Relaxed structures: NiSb on amorphous HfO2

The learned potential PET-MAD made the oxide and the electrode by melting and quenching. DFT then relaxed the atoms toward forces of 0.1 eV/Å.

A periodic stack of oxide and electrode (Hf42Ni31O84Sb30), relaxed in r2SCAN:
187
Lattice="10.5 0 0 0 10.5 0 0 0 27.3263" pbc="T T T"
O 8.566 3.253 0.14
Hf 3.609 5.888 0.053
Hf 5.121 0.331 0.315
O 6.659 9.394 0.799
O 0.923 2.379 0.881
Hf 6.616 7.251 0.954
O 10.351 7.923 1.109
O 5.247 5.872 1.459
O 8.685 0.947 1.584
O 3.084 4.49 1.573
O 0.285 4.856 1.557
O 2.849 7.067 1.595
O 1.548 10.139 1.592
O 4.264 9.679 1.736
Hf 10.007 9.829 1.937
O 5.713 1.317 2.093
O 8.193 6.587 2.211
Hf 1.627 3.44 2.483
Hf 10.144 6.444 2.526
Hf 2.755 8.865 2.684
O 6.181 7.876 2.878
Hf 6.509 9.868 2.904
Hf 3.989 5.663 3.014
O 8.5 9.025 3.017
O 2.644 1.914 3.387
Hf 8.789 2.076 3.361
O 0.829 7.881 3.482
O 10.241 0.485 3.611
Hf 4.63 1.925 3.676
O 0.032 3.19 3.717
O 4.931 3.985 3.727
O 2.238 4.899 4.007
O 3.783 7.455 4.036
O 7.684 3.573 4.135
O 7.545 0.771 4.186
Hf 7.751 7.347 4.236
O 4.922 10.476 4.205
O 9.339 5.875 4.364
O 2.139 9.832 4.513
Hf 1.127 1.189 4.98
O 6.17 6.28 5.096
O 6.925 9.077 5.066
Hf 0.93 8.419 5.431
O 9.534 1.944 5.53
Hf 9.323 4.121 5.548
Hf 6.102 4.158 5.5
O 9.373 8.305 5.479
O 5.405 2.144 5.609
Hf 8.791 10.32 5.616
O 2.146 2.621 5.943
Hf 4.313 7.206 5.926
Hf 2.232 4.577 5.98
Hf 5.778 10.45 6.065
O 2.274 7.086 6.227
O 0.349 10.262 6.247
O 4.228 5.125 6.34
O 7.706 4.341 6.632
O 0.386 4.765 6.561
O 4.722 8.936 6.779
O 7.503 0.198 7.013
Sb 2.765 2.618 9.467
Sb 7.742 6.905 9.572
Sb 9.138 1.802 10.093
Sb 10.089 8.254 10.388
Sb 5.342 8.401 10.587
Sb 4.95 1.593 11.046
Ni 0.9 2.22 10.989
Sb 7.272 4.428 11.454
Ni 9.886 10.47 11.548
Sb 4.518 5.478 11.709
Ni 9.065 6.214 11.738
Ni 7.674 8.42 11.683
Ni 7.306 1.956 11.801
Ni 3.115 3.383 11.844
Sb 1.793 0.193 12.012
Sb 0.361 4.372 12.005
Ni 3.654 9.034 12.285
Ni 5.867 10.165 12.343
Ni 9.613 2.21 12.809
Sb 1.828 7.41 12.787
Ni 9.891 8.356 12.988
Ni 5.559 7.508 13.083
Ni 3.837 0.903 13.274
Sb 8.126 10.438 13.252
Ni 1.558 2.45 13.499
Ni 2.563 5.126 13.614
Ni 6.149 4.985 13.728
Sb 7.886 6.921 13.891
Ni 0.07 0.284 14.061
Sb 4.313 3.149 14.11
Ni 2.277 9.482 14.254
Ni 6.127 1.29 14.402
Sb 7.935 3.297 14.428
Sb 4.818 9.45 14.609
Sb 0.543 5.001 15.12
Sb 4.493 6.279 15.183
Ni 8.421 1.051 15.447
Ni 10.395 2.596 15.412
Ni 2.077 7.03 15.435
Sb 0.028 8.613 15.434
Sb 2.05 1.121 15.595
Ni 2.499 3.535 15.797
Ni 7.318 5.419 15.939
Ni 5.237 4.067 16.301
Ni 8.383 7.675 16.289
Ni 10.387 0.404 16.693
Ni 2.012 9.329 16.711
Ni 4.194 8.232 16.789
Sb 6.385 1.645 16.902
Ni 8.398 3.324 16.976
Ni 1.304 5.054 17.542
Sb 8.199 9.9 17.463
Sb 9.31 5.766 17.652
Sb 6.324 7.368 17.674
Sb 0.096 2.75 18.014
Sb 3.436 3.768 18.074
Sb 3.818 10.334 18.25
Sb 2.365 7.238 18.268
Sb 6.692 4.45 18.434
Sb 0.892 10.077 18.807
Ni 4.568 8.13 19.499
O 5.607 1.891 20.082
O 8.234 0.187 20.543
O 5.632 9.242 20.814
O 10.435 5.397 20.939
Hf 4.118 2.817 20.972
O 2.835 4.525 21.14
O 4.622 6.939 21.133
Hf 6.425 0.514 21.223
O 7.42 6.779 21.183
Hf 0.958 3.743 21.301
Hf 9.903 0.242 21.518
O 2.351 2.041 21.506
O 10.106 2.244 21.717
O 1.33 10.084 21.943
O 5.213 4.166 22.086
Hf 9.067 6.25 22.059
Hf 6.136 7.871 22.219
O 9.692 8.577 22.195
O 4.604 1.096 22.434
Hf 3.82 5.758 22.483
O 7.107 1.786 22.736
O 8.535 4.355 22.765
Hf 2.769 0.627 22.976
O 2.065 6.57 22.976
Hf 1.118 8.341 22.993
O 6.82 9.717 23.174
Hf 6.717 3.661 23.262
O 0.855 3.809 23.29
O 9.487 0.52 23.463
O 2.938 9.199 23.636
O 4.825 7.23 23.749
O 7.786 7.272 23.715
Hf 9.688 2.62 23.837
O 10.244 6.529 23.795
O 3.277 4.568 24.172
Hf 8.745 9.094 24.181
Hf 6.412 0.829 24.55
Hf 1.307 5.369 24.622
O 0.332 9.005 24.642
O 2.41 1.517 24.715
O 5.373 2.671 24.67
O 6.904 4.917 24.811
O 7.907 2.498 24.953
O 9.791 4.317 25.144
Hf 8.613 6.122 25.293
Hf 3.912 8.383 25.283
Hf 3.551 3.067 25.523
O 7.918 10.397 25.498
O 5.02 10.122 25.579
O 2.441 6.895 25.807
O 10.421 1.946 25.871
O 8.952 8.008 25.934
O 1.953 4.186 26.302
O 0.091 6.087 26.41
O 2.283 9.389 26.417
Hf 6.757 3.811 26.469
Hf 0.505 8.115 26.544
O 4.775 4.247 26.73
O 6.524 1.629 26.813
O 4.928 7.382 26.767
Hf 8.673 1.223 26.861
Hf 1.577 0.727 26.962
O 7.515 5.759 27.026
O 3.483 1.529 27.135
Hf 10.486 3.913 27.071
O 10.181 10.209 27.167

A periodic stack of oxide and electrode (Hf42Ni31O84Sb30), relaxed in r2SCAN:
187
Lattice="10.5 0 0 0 10.5 0 0 0 27.1354" pbc="T T T"
O 7.131 8.248 0.079
O 4.942 0.561 0.209
O 9.666 7.377 0.204
Hf 7.886 10.091 0.415
O 1.426 5.143 0.836
Hf 2.894 6.851 0.84
O 7.391 1.529 0.862
O 4.117 8.509 0.952
O 4.777 2.785 1.47
O 2.739 0.51 1.598
O 9.553 9.777 1.559
O 9.83 2.582 1.746
Hf 5.807 7.726 1.734
O 7.359 6.421 1.752
Hf 0.68 0.755 1.917
O 4.447 6.005 1.921
O 1.579 7.787 1.932
Hf 10.156 7.7 2.24
O 6.652 9.596 2.179
Hf 4.631 0.831 2.281
O 6.824 3.998 2.388
Hf 0.552 4.159 2.402
O 9.664 5.696 2.525
Hf 7.966 2.388 2.759
Hf 4.663 4.167 2.925
O 1.39 2.331 3.018
O 2.675 4.622 3.375
O 6.405 1.185 3.637
Hf 7.61 5.571 3.574
O 0.868 10.177 3.641
O 8.811 8.167 3.729
O 4.044 10.014 3.707
O 6.131 7.37 3.828
O 8.996 0.902 3.903
O 4.04 2.269 3.907
Hf 7.615 9.874 4.087
O 8.587 3.749 4.168
O 0.77 7.402 4.231
O 0.582 4.388 4.452
O 5.816 4.675 4.557
Hf 2.175 2.773 4.837
Hf 2.39 9.168 4.755
O 3.325 7.282 4.868
Hf 1.963 5.764 5.136
O 8.556 6.098 5.321
Hf 10.446 0.431 5.357
Hf 4.698 0.698 5.408
O 2.416 0.865 5.466
O 6.223 9.688 5.486
Hf 9.844 7.716 5.559
Hf 5.161 7.812 5.565
O 8.926 9.629 5.786
O 0.123 2.375 5.928
Hf 9.513 4.274 5.895
O 2.899 4.261 6.018
O 0.864 9.2 6.117
O 3.872 9.389 6.186
O 0.343 5.974 6.435
O 5.192 2.307 6.457
Hf 5.851 4.216 6.532
O 5.48 6.287 6.726
O 7.751 3.95 6.826
Sb 4.699 8.76 9.215
Sb 7.616 6.852 9.326
Sb 3.172 5.846 9.621
Sb 5.65 4.207 9.886
Sb 0.296 6.921 9.927
Sb 9.086 10.038 10.081
Ni 6.872 8.937 10.443
Sb 6.031 0.914 10.475
Sb 8.68 3.185 10.479
Ni 5.348 6.744 10.594
Sb 2.584 0.131 10.755
Ni 2.867 8.045 10.833
Ni 7.423 5.273 11.226
Ni 0.621 9.044 11.208
Sb 1.595 3.771 11.312
Ni 9.923 5.204 11.603
Ni 8.703 7.55 11.574
Ni 4.757 9.51 11.796
Ni 8.199 1.118 11.991
Ni 1.764 6.138 12.03
Ni 10.058 2.914 12.631
Sb 0.11 0.434 12.777
Ni 2.196 1.86 12.836
Sb 4.028 6.985 12.839
Ni 6.487 6.973 12.895
Sb 7.122 9.41 12.872
Ni 2.413 8.998 13.184
Sb 0.143 7.658 13.271
Sb 5.075 3.548 13.41
Ni 2.78 4.427 13.606
Sb 8.312 5.37 13.643
Sb 4.055 0.368 13.764
Ni 0.289 5.3 14.187
Sb 8.148 2.334 14.261
Ni 8.327 7.859 14.384
Ni 2.292 6.689 14.599
Ni 10.05 9.588 14.746
Sb 0.961 2.974 14.769
Ni 1.712 0.328 14.897
Ni 5.8 1.663 14.94
Ni 7.867 10.475 14.957
Ni 3.37 2.493 15.272
Ni 6.733 4.171 15.457
Sb 6.237 6.773 15.546
Ni 0.142 7.432 15.811
Ni 9.998 1.289 15.901
Sb 3.568 4.958 16.005
Sb 2.551 8.692 15.987
Ni 8.609 6.103 16.177
Ni 3.916 0.297 16.377
Ni 7.606 1.895 16.672
Ni 8.499 8.771 16.659
Sb 6.25 10.084 16.772
Sb 0.51 5.181 16.856
Ni 0.447 9.739 16.922
Sb 1.77 1.396 17.295
Sb 5.228 2.623 17.257
Sb 8.26 4.109 17.724
Sb 8.974 0.359 18.055
Sb 10.245 7.749 18.332
Sb 7.461 7.066 18.352
O 2.353 2.134 20.354
O 7.387 9.579 20.547
O 9.361 2.232 20.591
Hf 4.14 1.411 20.807
O 6.13 1.848 20.781
O 4.244 10.037 20.995
O 5.245 7.319 21.067
Hf 7.907 0.886 21.218
O 0.841 10.373 21.208
O 5.468 4.24 21.3
Hf 0.738 1.832 21.396
O 0.313 4.22 21.432
O 7.929 5.906 21.408
Hf 8.851 4.182 21.481
O 2.703 5.61 21.462
Hf 5.856 9.067 21.639
Hf 4.527 5.792 22.038
O 10.155 7.267 22.012
Hf 1.083 5.783 22.514
Hf 0.362 9.102 22.639
O 9.253 0.263 22.712
O 4.072 1.879 22.726
O 7.918 2.807 22.662
O 6.616 0.387 22.806
Hf 5.842 2.997 22.757
O 2.031 7.801 22.894
Hf 8.38 6.894 23.115
O 1.249 1.927 23.341
O 6.722 8.2 23.3
O 9.293 4.999 23.429
O 4.232 4.2 23.582
O 6.572 4.693 23.877
O 1.746 4.631 24.026
O 4.585 6.731 24.025
O 9.363 8.49 24.069
Hf 7.963 0.59 24.327
Hf 2.886 2.816 24.287
O 1.056 9.752 24.466
Hf 2.808 7.596 24.716
Hf 8.213 3.828 24.807
O 9.305 2.133 24.897
O 6.698 2.19 24.915
O 0.723 6.792 24.935
O 7.723 6.716 25.102
Hf 0.585 1.163 25.28
Hf 5.093 5.097 25.327
Hf 6.078 8.206 25.28
O 4.181 8.992 25.302
O 2.832 1.042 25.365
O 6.818 10.062 25.616
Hf 10.448 8.534 25.806
O 1.295 2.999 25.867
O 4.284 3.329 25.918
O 9.282 10.325 25.95
Hf 0.964 4.967 25.954
O 3.033 5.942 26.054
O 9.418 4.804 26.226
O 6.848 4.275 26.466
O 1.992 8.345 26.519
O 5.613 6.591 26.609
Hf 5.794 2.347 26.833
Hf 3.099 10.179 26.809
Hf 7.943 6.131 26.979
O 1.004 0.239 27.06

A periodic stack of oxide and electrode (Hf42Ni31O84Sb30), relaxed in r2SCAN:
187
Lattice="10.5 0 0 0 10.5 0 0 0 27.0006" pbc="T T T"
O 6.508 1.024 0.142
Hf 2.897 10.172 0.186
O 1.215 0.782 0.268
Hf 1.24 4.338 0.401
O 7.947 3.122 0.774
Hf 6.106 9.695 0.998
O 9.739 6.266 1.226
O 7.214 5.595 1.341
O 1.937 6.17 1.338
O 10.395 3.254 1.399
O 4.96 2.95 1.484
Hf 10.289 0.976 1.646
O 4.521 6.326 1.64
O 4.16 0.294 1.727
O 7.503 8.139 1.688
O 10.005 9.398 1.756
Hf 6.723 2.016 1.916
O 2.636 3.804 1.868
O 2.233 9.121 1.888
Hf 8.818 4.492 2.141
Hf 0.626 7.728 2.078
O 7.51 0.147 2.241
O 5.27 8.688 2.639
O 1.528 1.231 2.706
Hf 6.272 6.794 2.733
Hf 3.568 2.223 2.976
Hf 3.233 5.482 3.065
O 8.243 2.684 3.261
Hf 3.53 9.249 3.422
Hf 8.483 9.319 3.42
O 5.556 1.636 3.61
O 2.357 7.404 3.562
O 9.985 4.994 3.742
O 9.839 0.473 3.781
O 7.295 5.179 3.775
O 10.046 7.776 3.846
O 4.284 3.917 4.033
O 4.821 6.512 4.228
O 7.481 7.758 4.234
O 3.438 0.564 4.316
O 2.084 2.749 4.647
Hf 1.24 0.832 4.655
O 2.088 5.315 4.819
Hf 8.811 6.296 4.948
O 7.557 0.03 4.961
Hf 8.546 1.812 5.04
O 1.665 9.372 5.047
Hf 5.424 0.735 5.371
O 4.991 9.164 5.419
Hf 6.619 4.349 5.55
Hf 1.601 7.334 5.485
Hf 0.431 4.121 5.554
O 10.422 2.044 5.739
O 8.717 4.117 5.786
O 6.786 2.344 5.914
Hf 3.394 3.697 6.035
Hf 5.137 7.207 6.012
O 10.469 6.239 6.12
O 7.108 6.229 6.24
O 4.234 1.961 6.414
O 4.934 4.953 6.501
O 3.233 7.239 6.539
O 1.703 3.963 7.04
Sb 9.301 0.923 8.834
Sb 0.349 8.57 8.853
Sb 7.898 7.835 9.533
Sb 2.409 2.416 9.601
Sb 9.515 4.718 9.604
Sb 3.43 9.521 9.755
Ni 1.109 0.308 9.9
Ni 10.466 2.504 10.334
Sb 6.572 3.548 10.477
Sb 1.845 6.013 10.535
Sb 6.995 0.08 10.639
Ni 9.45 9.672 10.726
Ni 9.954 7.01 10.836
Ni 7.643 5.777 11.108
Ni 1.462 8.566 11.134
Ni 3.141 0.763 11.542
Sb 5.64 7.157 11.771
Ni 0.065 4.699 11.935
Ni 1.616 2.787 12.099
Sb 4.112 3.022 12.119
Ni 7.827 8.35 12.111
Ni 3.83 8.801 12.205
Sb 0.826 0.372 12.419
Ni 6.755 1.944 12.521
Sb 9.206 2.616 12.485
Ni 5.768 4.753 12.64
Ni 3.105 5.397 12.673
Ni 10.172 8.775 13.039
Sb 9.07 6.318 13.157
Sb 1.92 7.559 13.381
Sb 4.59 0.196 13.571
Sb 8.039 10.216 13.752
Ni 5.999 8.537 14.065
Sb 1.549 4.206 14.204
Ni 0.303 1.951 14.437
Ni 9.46 4.2 14.406
Sb 6.895 3.593 14.578
Ni 4.101 4.008 14.596
Sb 4.686 6.408 14.551
Ni 8.697 7.977 14.872
Ni 6.407 1.108 14.984
Ni 3.54 8.666 15.036
Ni 0.294 6.181 15.295
Ni 0.802 8.578 15.342
Ni 9.691 10.38 15.646
Sb 1.645 0.325 15.805
Ni 4.047 0.708 15.939
Ni 8.629 2.191 15.865
Ni 2.287 2.724 16.124
Ni 7.341 9.535 16.222
Ni 5.277 2.856 16.345
Sb 6.991 6.964 16.398
Sb 10.438 3.766 16.75
Sb 2.19 7.321 16.928
Sb 3.649 4.55 17.13
Sb 5.025 9.171 17.118
Sb 9.601 8.195 17.23
Ni 6.191 0.898 17.423
Sb 7.226 3.244 17.798
Sb 8.659 0.561 17.889
Sb 3.822 1.772 18.198
O 1.092 6.764 20.513
O 4.379 4.455 20.555
O 4.209 8.023 20.623
O 0.942 10.237 20.807
O 1.394 3.112 20.864
O 6.745 6.314 21.003
O 9.488 4.743 21.123
O 6.646 2.838 21.289
Hf 0.952 4.961 21.391
Hf 4.613 6.23 21.44
Hf 0.689 8.382 21.508
O 9.196 8.426 21.48
Hf 0.672 1.456 21.695
O 6.491 9.958 21.746
Hf 7.691 4.605 21.777
O 3.742 1.039 21.886
Hf 4.358 9.486 21.945
O 9.237 1.486 21.973
Hf 4.683 3.065 21.955
Hf 7.421 8.002 22.054
O 2.843 5.678 22.433
Hf 7.308 1.266 22.538
O 2.434 8.951 22.699
O 5.562 4.845 22.888
O 5.343 7.661 22.915
O 8.079 6.139 23.252
O 5.562 1.847 23.438
O 0.636 4.729 23.39
O 0.392 7.443 23.433
O 1.488 1.573 23.531
O 7.805 3.523 23.646
O 3.516 3.33 23.799
O 7.467 8.718 23.955
O 4.65 9.907 23.983
Hf 3.6 1.2 24.063
Hf 2.492 5.034 24.307
O 7.875 0.821 24.461
Hf 9.857 5.97 24.494
Hf 6.68 4.989 24.586
Hf 1.685 8.563 24.559
O 0.03 9.985 24.569
O 3.262 7.098 24.845
Hf 5.616 8.374 24.829
O 2.408 10.367 25.161
Hf 8.73 9.663 25.309
Hf 0.604 1.416 25.392
O 9.827 2.894 25.425
O 0.957 5.601 25.747
O 6.116 6.589 25.745
O 9.401 7.683 25.702
Hf 7.958 2.364 25.846
O 6.061 3.509 25.783
O 8.401 5.251 25.777
O 4.028 1.32 26.118
O 1.995 3.021 26.09
O 3.506 5.016 26.27
O 7.091 8.896 26.394
O 1.864 8.316 26.637
O 9.251 0.73 26.677
Hf 4.292 3.169 26.655
O 4.529 8.761 26.77
Hf 3.38 6.933 26.958
Hf 7.996 6.914 26.995

A periodic stack of oxide and electrode (Hf42Ni31O84Sb30), relaxed in r2SCAN:
187
Lattice="10.5 0 0 0 10.5 0 0 0 27.1091" pbc="T T T"
O 9.602 0.014 0.114
O 9.033 8.024 0.18
O 4.835 0.242 0.336
Hf 5.576 4.197 0.274
Hf 3.277 6.881 0.408
Hf 3.237 1.757 0.533
O 1.294 1.136 0.835
Hf 7.346 6.901 0.751
O 9.113 5.711 1.106
O 7.237 9.981 1.14
O 9.046 2.567 1.179
O 1.49 6.272 1.352
O 3.128 8.729 1.39
O 3.99 5.322 1.61
O 5.46 7.484 1.607
Hf 7.162 1.577 1.68
O 5.274 2.654 1.72
O 6.743 5.128 1.881
O 0.691 9.233 1.87
Hf 5.081 9.553 1.909
O 2.742 3.144 2.052
Hf 9.185 9.308 2.061
Hf 8.88 4.226 2.386
O 3.407 0.671 2.452
O 7.947 7.729 2.596
Hf 2.017 4.973 2.759
O 8.707 0.468 3.01
O 0.274 3.734 2.97
O 5.914 0.595 3.122
O 7.552 2.883 3.159
Hf 5.263 5.71 3.201
Hf 2.184 9.728 3.2
Hf 4.143 2.442 3.474
O 4.302 9.181 3.821
O 3.376 6.066 4.011
O 1.107 0.669 4.145
O 9.69 8.764 4.136
O 5.47 3.982 4.28
O 8.491 5.114 4.269
O 0.84 5.828 4.379
Hf 0.766 2.558 4.547
O 2.6 3.603 4.501
Hf 7.814 7.564 4.56
O 5.873 6.971 4.651
Hf 8.878 0.258 5.042
O 2.074 8.539 4.951
Hf 5.516 0.038 5.147
O 9.344 2.294 5.055
O 7.316 9.378 5.078
O 4.178 1.446 5.168
Hf 7.324 3.252 5.151
Hf 4.026 7.799 5.451
O 7.076 1.331 5.685
Hf 2.17 5.288 5.814
Hf 0.249 8.214 5.82
Hf 9.664 5.179 6.017
O 8.971 7.102 6.086
O 0.718 3.81 6.233
O 4.816 9.228 6.461
O 10.052 9.918 6.455
O 8.082 4.226 6.688
O 3.546 6.376 6.696
O 0.752 6.424 6.823
Sb 8.924 7.396 9.684
Sb 10.044 3.352 9.811
Sb 2.039 0.043 9.895
Sb 5.946 8.993 10.047
Sb 1.755 7.524 10.125
Sb 9.051 10.474 10.397
Ni 0.405 1.486 11.195
Ni 3.657 9.027 11.252
Ni 6.945 7.085 11.375
Sb 2.483 3.405 11.486
Sb 8.245 4.925 11.479
Sb 4.475 6.59 11.513
Ni 8.55 2.244 11.606
Ni 10.415 6.624 11.557
Sb 4.966 0.906 11.656
Ni 0.905 9.215 11.903
Ni 8.932 8.457 11.996
Ni 7.148 10.301 12.084
Ni 2.435 0.821 12.316
Ni 0.055 3.858 12.286
Ni 9.513 0.172 12.939
Ni 3.988 2.404 13.394
Ni 3.681 5.078 13.425
Sb 1.243 5.775 13.467
Ni 8.789 6.452 13.463
Sb 6.828 8.29 13.608
Sb 2.951 9.278 13.595
Ni 8.344 3.744 13.663
Sb 0.601 1.806 13.835
Sb 5.879 3.96 13.814
Ni 5.351 0.058 14.083
Sb 7.668 1.342 14.178
Sb 10.163 8.674 14.278
Ni 0.297 4.026 14.928
Ni 2.926 0.844 15.045
Sb 4.384 6.697 15.233
Sb 2.959 3.428 15.431
Ni 5.438 2.149 15.473
Ni 9.632 0.435 15.604
Sb 8.586 5.148 15.649
Ni 0.135 6.594 15.636
Ni 8.209 7.597 15.666
Ni 5.956 8.534 16.011
Ni 3.246 8.78 15.99
Ni 8.888 2.765 16.064
Ni 0.982 2.144 16.444
Ni 5.062 4.508 16.414
Sb 4.795 0.061 16.751
Sb 1.245 10.212 16.808
Ni 1.494 4.783 16.899
Sb 8.078 9.662 17.133
Sb 1.941 7.153 17.408
Sb 6.782 2.873 17.504
Ni 4.142 2.348 17.587
Sb 6.371 6.479 17.552
Ni 8.864 1.415 17.962
Sb 9.531 7.112 17.974
Sb 10.409 3.478 18.32
Sb 3.631 4.61 18.527
Sb 2.099 1.576 18.886
Ni 1.296 5.388 19.237
O 9.047 1.018 19.819
O 0.276 8.601 20.328
Hf 10.496 10.435 20.703
O 5.623 1.824 20.997
O 1.676 5.742 21.109
Hf 7.539 1.562 21.166
O 7.898 3.463 21.177
O 3.882 7.846 21.258
O 5.824 5.466 21.383
Hf 0.05 6.972 21.492
O 3.305 3.865 21.634
Hf 3.969 5.905 21.585
O 8.49 7.199 21.589
O 6.345 9.615 21.581
O 3.303 0.552 21.898
O 8.904 10.233 21.943
Hf 7.671 5.219 22.138
Hf 1.286 3.912 22.199
Hf 4.457 9.425 22.246
O 9.883 5.111 22.303
Hf 4.364 2.302 22.409
O 0.773 0.354 22.522
Hf 7.566 8.617 22.769
O 10.371 2.723 23.075
O 0.798 7.671 23.095
O 7.634 1.494 23.193
O 3.861 6.22 23.635
O 6.997 6.707 23.551
Hf 9.597 0.839 23.666
O 2.546 2.568 23.65
O 2.969 9.085 23.805
Hf 2.29 0.534 23.91
O 5.275 3.312 23.909
O 1.467 4.888 23.876
O 5.636 8.738 23.903
O 4.496 0.712 23.993
O 7.814 4.188 23.954
O 8.662 9.474 24.346
Hf 9.745 4.341 24.418
Hf 2.162 7.27 24.424
Hf 6.875 2.454 24.826
O 9.768 6.26 24.995
Hf 5.625 6.773 24.997
O 0.545 0.504 25.163
Hf 3.002 4.057 25.2
O 9.053 2.191 25.25
Hf 4.802 9.921 25.504
O 6.652 0.459 25.562
O 3.988 7.926 25.873
O 2.849 0.143 26.013
O 2.072 5.819 26.044
O 4.422 5.399 26.121
O 1.202 8.053 26.146
Hf 8.013 9.626 26.223
O 1.872 2.893 26.331
O 6.548 8.218 26.28
O 4.317 2.917 26.37
O 10.271 4.228 26.407
O 6.792 5.651 26.383
Hf 10.393 2.227 26.829
Hf 0.005 6.292 26.79
O 6.924 2.813 26.877
Hf 1.111 9.878 26.965

A periodic stack of oxide and electrode (Hf42Ni31O84Sb30), relaxed in r2SCAN:
187
Lattice="10.5 0 0 0 10.5 0 0 0 27.2948" pbc="T T T"
Hf 6.358 3.23 0.072
Hf 1.354 0.49 0.201
O 8.069 4.586 0.342
Hf 0.252 7.208 0.329
Hf 8.043 0.487 0.766
O 2.185 9.241 0.847
O 10.004 0.783 1.042
O 6.17 1.363 1.055
O 9.851 8.599 1.368
O 10.218 3.698 1.457
O 2.546 4.263 1.632
O 1.833 6.781 1.558
O 4.525 8.695 1.704
O 7.201 6.592 1.787
O 7.37 9.419 1.948
O 6.241 3.881 2.011
O 9.854 6.125 1.967
O 1.729 1.359 2.127
O 8.236 2.149 2.269
Hf 8.269 4.558 2.441
Hf 10.29 2.084 2.673
Hf 1.097 5.08 2.671
Hf 8.603 7.761 2.733
Hf 2.716 8.237 2.687
O 4.512 0.528 3.079
Hf 6.143 2.126 3.097
Hf 5.769 9.414 3.228
O 1.841 9.714 3.744
Hf 2.798 1.319 3.793
O 9.899 4.064 3.767
O 1.646 3.131 3.998
O 8.278 5.924 3.98
O 1.839 6.596 4.026
O 4.288 8.18 4.146
O 6.844 0.541 4.229
O 9.782 1.056 4.306
O 4.503 2.67 4.312
O 6.931 8.131 4.338
O 9.568 8.526 4.353
O 7.427 3.267 4.486
Hf 0.311 9.961 5.156
Hf 8.939 4.786 5.498
O 1.72 1.051 5.582
Hf 8.049 1.525 5.647
Hf 5.144 7.136 5.701
O 5.663 5.235 5.774
Hf 1.208 3.044 5.979
O 0.541 5.027 6.048
Hf 1.595 6.759 5.983
Hf 8.144 8.271 5.993
Hf 5.012 3.416 6.079
O 9.507 2.887 6.313
O 0.876 8.51 6.402
O 8.877 10.182 6.35
O 8.808 6.504 6.546
O 3.05 3.454 6.575
O 3.414 6.858 6.606
O 6.44 2.15 6.707
O 6.341 8.129 6.86
Sb 4.198 0.862 8.988
Sb 0.994 2.292 9.208
Sb 4.853 3.917 9.495
Sb 0.414 9.047 9.626
Sb 7.822 9.765 9.567
Sb 7.98 2.517 9.94
Sb 1.957 5.087 10.168
Sb 3.342 8.472 10.212
Ni 2.045 0.321 10.33
Ni 9.844 0.794 10.412
Sb 8.622 5.941 10.632
Ni 3.1 2.596 10.705
Ni 10.053 3.747 10.722
Ni 5.44 9.978 10.723
Ni 5.65 1.939 10.881
Ni 6.594 4.474 11.194
Ni 9.21 8.434 11.461
Ni 7.663 0.459 11.776
Ni 1.049 2.071 11.927
Ni 0.287 5.652 11.996
Ni 1.612 9.13 12.081
Ni 2.622 6.748 12.16
Sb 4.962 5.936 12.339
Sb 6.804 8.584 12.31
Ni 9.087 2.329 12.489
Ni 2.395 4.169 12.468
Sb 3.227 0.637 12.615
Ni 4.319 8.573 12.586
Sb 10.015 0.045 12.837
Ni 8.478 4.738 12.876
Sb 6.711 2.708 13.032
Ni 5.594 0.387 13.171
Sb 0.224 7.55 13.468
Sb 0.158 3.823 13.724
Ni 2.123 2.216 14.206
Ni 8.489 8.794 14.193
Ni 6.14 4.806 14.384
Ni 1.828 5.72 14.393
Ni 1.51 10.197 14.435
Ni 7.903 0.913 14.474
Sb 3.804 3.956 14.504
Ni 5.76 7.457 14.496
Sb 3.071 7.982 14.644
Sb 8.069 6.334 14.825
Ni 10.267 1.529 14.862
Ni 8.308 3.434 15.067
Ni 5.673 2.36 15.296
Sb 6.224 9.848 15.341
Ni 3.873 0.653 15.38
Sb 10.032 9.566 16.078
Ni 0.231 3.615 16.263
Sb 1.718 1.435 16.619
Ni 2.341 9.424 16.579
Sb 5.229 6.52 16.758
Sb 8.796 1.749 16.892
Sb 2.127 5.223 16.869
Sb 6.697 4.015 16.996
Sb 9.383 5.456 17.285
Sb 4.495 2.105 17.575
Sb 4.556 9.735 17.677
Sb 1.089 7.765 17.914
O 2.833 1.275 20.152
O 7.407 4.726 20.416
O 0.736 5.533 20.583
O 5.723 2.12 20.9
O 9.714 2.985 20.924
O 8.988 7.686 20.883
O 5.332 6.696 21.035
Hf 0.485 7.4 21.072
O 2.372 8.202 21.1
O 0.148 9.652 21.063
O 7.902 0.758 21.167
Hf 7.79 2.899 21.153
Hf 7.322 6.542 21.181
Hf 2.035 10.308 21.296
O 4.23 9.872 21.407
Hf 3.811 2.303 21.496
Hf 0.858 3.816 21.538
O 6.833 8.902 21.588
O 3.02 4.082 21.771
Hf 6.012 0.25 21.908
Hf 4.247 7.923 22.008
Hf 8.811 9.635 22.047
O 1.593 1.809 22.266
O 7.973 5.84 22.887
O 7.657 3.017 23.122
O 0.309 7.455 23.075
O 4.54 1.391 23.152
O 0.889 4.575 23.325
O 2.026 10.028 23.294
O 9.642 0.505 23.437
O 3.041 6.894 23.493
O 7.009 0.135 23.64
O 4.993 5.089 23.734
Hf 2.833 4.7 23.78
O 5.184 8.279 23.789
O 8.505 8.538 23.838
Hf 0.889 1.242 24.155
Hf 6.914 4.622 24.259
Hf 1.737 8.371 24.42
Hf 9.257 6.788 24.498
O 2.748 2.806 24.637
Hf 8.166 1.491 24.747
O 9.961 2.453 24.943
O 6.946 6.789 24.915
Hf 6.794 8.999 24.947
Hf 4.686 6.703 25.125
O 6.306 2.613 25.188
O 8.763 4.841 25.178
Hf 4.439 1.66 25.257
O 0.478 7.468 25.583
O 0.973 10.267 25.583
O 3.171 5.388 25.685
O 5.302 10.342 25.671
O 3.241 8.158 25.787
O 7.973 10.306 26.101
O 5.907 5.061 26.268
O 8.845 7.193 26.547
O 5.696 7.947 26.621
O 3.255 0.676 26.707
Hf 9.818 3.702 26.654
O 8.182 2.238 26.764
O 1.164 2.479 26.827
O 0.699 5.139 26.827
O 4.36 3.007 26.878
Hf 2.525 3.951 27.025
Hf 7.15 6.426 27.137
Hf 4.119 9.367 27.111
